Relaxed structures from a DFT study of SiBr4 adsorbed on Mo/Si-terminated tetragonal MoSi2(110)

They can include metastable forms and reference structures, such as a clean host or a free molecule. Learned potentials proposed many of the starting structures, and made any amorphous part.

A slab (Br4Mo28Si57), relaxed in rev-vdW-DF2 with the first 42 atoms held:
89
Lattice="12.0174 0 0 -6.0044 10.4182 0 0 0 25" pbc="T T F"
Si 10.746 0.245 6
Mo 8.155 0.744 6
Si 5.564 1.243 6
Si 3.021 1.733 6
Mo 0.43 2.232 6
Si 9.857 2.732 6
Si 7.314 3.222 6
Mo 4.723 3.721 6
Si 2.132 4.22 6
Si -0.411 4.71 6
Mo -3.002 5.209 6
Si 6.424 5.708 6
Si 3.881 6.198 6
Mo 1.29 6.697 6
Si -1.301 7.197 6
Si -3.844 7.686 6
Mo 5.583 8.186 6
Si 2.992 8.685 6
Si 0.449 9.175 6
Mo -2.142 9.674 6
Si -4.733 10.173 6
Mo 0 0 8.274
Si 9.426 0.499 8.274
Si 6.884 0.989 8.274
Mo 4.293 1.488 8.274
Si 1.702 1.988 8.274
Si -0.841 2.477 8.274
Mo 8.585 2.977 8.274
Si 5.994 3.476 8.274
Si 3.451 3.966 8.274
Mo 0.86 4.465 8.274
Si -1.731 4.964 8.274
Si 7.744 5.454 8.274
Mo 5.153 5.953 8.274
Si 2.562 6.452 8.274
Si 0.019 6.942 8.274
Mo -2.572 7.441 8.274
Si 6.854 7.941 8.274
Si 4.312 8.431 8.274
Mo 1.721 8.93 8.274
Si -0.871 9.429 8.274
Si -3.413 9.919 8.274
Mo 8.154 0.754 10.523
Mo 0.433 2.243 10.521
Mo 4.721 3.724 10.513
Mo 1.29 6.683 10.522
Mo 5.577 8.185 10.51
Mo -2.147 9.667 10.522
Si 10.743 0.245 10.561
Si 5.565 1.244 10.566
Si 3.02 1.734 10.561
Si 9.851 2.738 10.576
Si 7.306 3.221 10.575
Si 2.138 4.218 10.57
Si -0.412 4.71 10.603
Mo 9.014 5.209 10.552
Si 6.421 5.71 10.561
Si 3.88 6.198 10.569
Si -1.306 7.191 10.577
Si -3.85 7.689 10.572
Si 2.991 8.685 10.559
Si 0.447 9.174 10.555
Si -4.734 10.172 10.566
Mo 12.011 0.007 12.713
Mo 4.286 1.486 12.711
Mo 5.159 5.961 12.722
Mo 1.714 8.922 12.703
Si 9.4 0.463 12.814
Si 6.898 0.961 12.819
Si 1.683 1.959 12.814
Si -0.824 2.467 12.78
Mo 8.572 2.951 12.777
Si 5.949 3.475 12.82
Si 3.484 3.968 12.825
Mo 0.882 4.46 12.784
Si 7.754 5.452 12.795
Si 2.554 6.477 12.816
Si 0.043 6.953 12.783
Mo -2.575 7.469 12.774
Si 6.82 7.956 12.808
Si 4.331 8.428 12.822
Si -0.881 9.461 12.812
Si -3.393 9.943 12.819
Si -1.74 4.961 13.023
Br 8.718 2.979 15.437
Br -2.462 7.375 15.432
Br 0.789 4.476 15.463
Si -1.697 4.949 15.551
Br -1.729 4.958 17.839

A slab (Br4Mo28Si57), relaxed in rev-vdW-DF2 with the first 42 atoms held:
89
Lattice="12.0174 0 0 -6.0044 10.4182 0 0 0 25" pbc="T T F"
Si 10.746 0.245 6
Mo 8.155 0.744 6
Si 5.564 1.243 6
Si 3.021 1.733 6
Mo 0.43 2.232 6
Si 9.857 2.732 6
Si 7.314 3.222 6
Mo 4.723 3.721 6
Si 2.132 4.22 6
Si -0.411 4.71 6
Mo -3.002 5.209 6
Si 6.424 5.708 6
Si 3.881 6.198 6
Mo 1.29 6.697 6
Si -1.301 7.197 6
Si -3.844 7.686 6
Mo 5.583 8.186 6
Si 2.992 8.685 6
Si 0.449 9.175 6
Mo -2.142 9.674 6
Si -4.733 10.173 6
Mo 0 0 8.274
Si 9.426 0.499 8.274
Si 6.884 0.989 8.274
Mo 4.293 1.488 8.274
Si 1.702 1.988 8.274
Si -0.841 2.477 8.274
Mo 8.585 2.977 8.274
Si 5.994 3.476 8.274
Si 3.451 3.966 8.274
Mo 0.86 4.465 8.274
Si -1.731 4.964 8.274
Si 7.744 5.454 8.274
Mo 5.153 5.953 8.274
Si 2.562 6.452 8.274
Si 0.019 6.942 8.274
Mo -2.572 7.441 8.274
Si 6.854 7.941 8.274
Si 4.312 8.431 8.274
Mo 1.721 8.93 8.274
Si -0.871 9.429 8.274
Si -3.413 9.919 8.274
Mo 8.153 0.754 10.521
Mo 0.436 2.224 10.528
Mo 4.722 3.722 10.511
Mo 9.015 5.202 10.518
Mo 1.294 6.7 10.515
Mo 5.587 8.192 10.521
Mo -2.131 9.672 10.509
Si 10.751 0.259 10.582
Si 5.565 1.247 10.57
Si 3.021 1.732 10.56
Si 9.865 2.726 10.616
Si 7.309 3.223 10.566
Si 2.129 4.222 10.573
Si -0.403 4.694 10.577
Si 6.424 5.707 10.557
Si 3.878 6.2 10.565
Si -1.294 7.19 10.559
Si -3.84 7.688 10.562
Si 2.996 8.69 10.565
Si 0.452 9.176 10.565
Si -4.73 10.169 10.576
Mo 4.283 1.489 12.718
Mo 0.862 4.477 12.741
Mo 5.153 5.957 12.709
Mo -2.562 7.424 12.712
Mo 1.73 8.941 12.717
Si 9.424 0.518 12.803
Si 6.899 0.982 12.821
Si 1.675 2.037 12.802
Mo 8.548 2.994 12.774
Si 5.956 3.473 12.812
Si 3.485 3.968 12.821
Si -1.723 4.96 12.796
Si 7.755 5.502 12.789
Si 2.537 6.453 12.82
Si 0.045 6.956 12.813
Si 6.838 7.92 12.812
Si 4.334 8.424 12.82
Si -0.892 9.433 12.819
Si -3.363 9.9 12.796
Mo -5.965 10.385 12.777
Si -0.839 2.48 13.193
Br 0.637 0.216 15.371
Br 8.631 3.498 15.397
Si 10.763 2.021 15.557
Br 9.386 0.285 16.21
Br -0.388 3.085 17.346
